Relaxed surfaces of Ta2N3Zn3 (R-3m)

Miller indices refer to the conventional cell with roughly a = 3.0 Å, c = 39.7 Å. A slab's termination, or an adsorbate's site, needn't be the most stable one. Unless it was free, the lattice is the bulk crystal's, which may come from another functional.

A (0001) slab (3 N, 2 Ta and 3 Zn atoms), relaxed in r2SCAN with the first 3 atoms held:
8
Lattice="3.0248 0 0 -1.5124 2.6196 0 0 0 25.6933" pbc="T T F"
N 1.512 0.873 11.264
Ta 0 0 12.423
N 1.512 0.873 13.794
Zn 0 0 7.375
Zn 1.512 0.873 9.331
Ta 0 1.746 15.19
N 1.512 0.873 16.322
Zn 1.512 0.873 18.313

A (1 0 -1 16) slab (18 N, 12 Ta and 18 Zn atoms), relaxed in r2SCAN:
48
Lattice="3.0248 0 0 0 18.8727 0 0 0 24.1628" pbc="T T F"
N 1.512 7.926 6.538
Zn 1.512 6.017 6.978
Ta 0 8.842 7.294
N 1.512 14.054 7.396
N 0 10.841 7.573
Zn 0 4.281 7.812
Ta 0 12.898 7.87
Zn 0 1.783 8.197
Zn 0 18.117 8.7
Ta 1.512 10.481 9.188
N 0 8.92 9.304
N 0 16.269 9.277
N 1.512 12.604 9.487
Ta 1.512 14.812 9.468
Zn 1.512 3.558 9.759
Zn 1.512 0.931 10.136
Zn 0 7.615 10.72
Ta 0 12.286 11.07
N 0 14.478 11.129
N 1.512 18.104 11.095
N 1.512 10.84 11.264
Zn 0 5.156 11.391
Ta 0 16.64 11.368
Zn 0 2.652 11.688
Zn 1.512 9.364 12.475
Zn 1.512 6.86 12.772
Ta 1.512 14.248 12.795
N 0 1.176 12.899
N 1.512 16.411 13.034
N 0 12.784 13.068
Ta 1.512 18.602 13.093
Zn 1.512 4.4 13.442
Zn 0 11.085 14.026
Zn 0 8.458 14.404
Ta 0 16.077 14.694
N 0 18.284 14.676
N 1.512 3.096 14.858
N 1.512 14.619 14.885
Ta 0 1.535 14.975
Zn 1.512 12.772 15.463
Zn 1.512 10.233 15.966
Ta 1.512 17.991 16.292
Zn 1.512 7.734 16.351
N 1.512 1.175 16.589
N 0 16.834 16.767
Ta 1.512 3.174 16.869
Zn 0 5.998 17.185
N 0 4.09 17.625

A (0001) slab (12 N, 8 Ta and 12 Zn atoms, net moment 1 μB), relaxed in r2SCAN with the first 12 atoms held:
32
Lattice="3.0248 0 0 0 10.4784 0 0 0 25.6933" pbc="T T F"
N 1.512 0.873 11.264
N 0 3.493 11.264
N 1.512 6.112 11.264
N 0 8.732 11.264
Ta 0 0 12.423
Ta 1.512 2.62 12.423
Ta 0 5.239 12.423
Ta 1.512 7.859 12.423
N 1.512 0.873 13.794
N 0 3.493 13.794
N 1.512 6.112 13.794
N 0 8.732 13.794
Zn 1.512 3.553 6.92
Zn 0 1.522 7.327
Zn 0 5.525 7.394
Zn 1.512 9.937 7.866
Zn 0 3.723 9.322
Zn 1.512 6.17 9.317
Zn 0 8.452 9.301
Zn 1.512 1.497 9.461
Ta 0 1.745 15.187
Ta 1.512 4.358 15.163
Ta 0 6.989 15.21
Ta 1.512 9.595 15.159
N 1.512 0.869 16.326
N 0 3.497 16.325
N 1.512 6.084 16.343
N 0 8.733 16.334
Zn 1.512 5.26 18.106
Zn 0 9.553 18.09
Zn 1.512 1.143 18.356
Zn 0 3.22 18.36
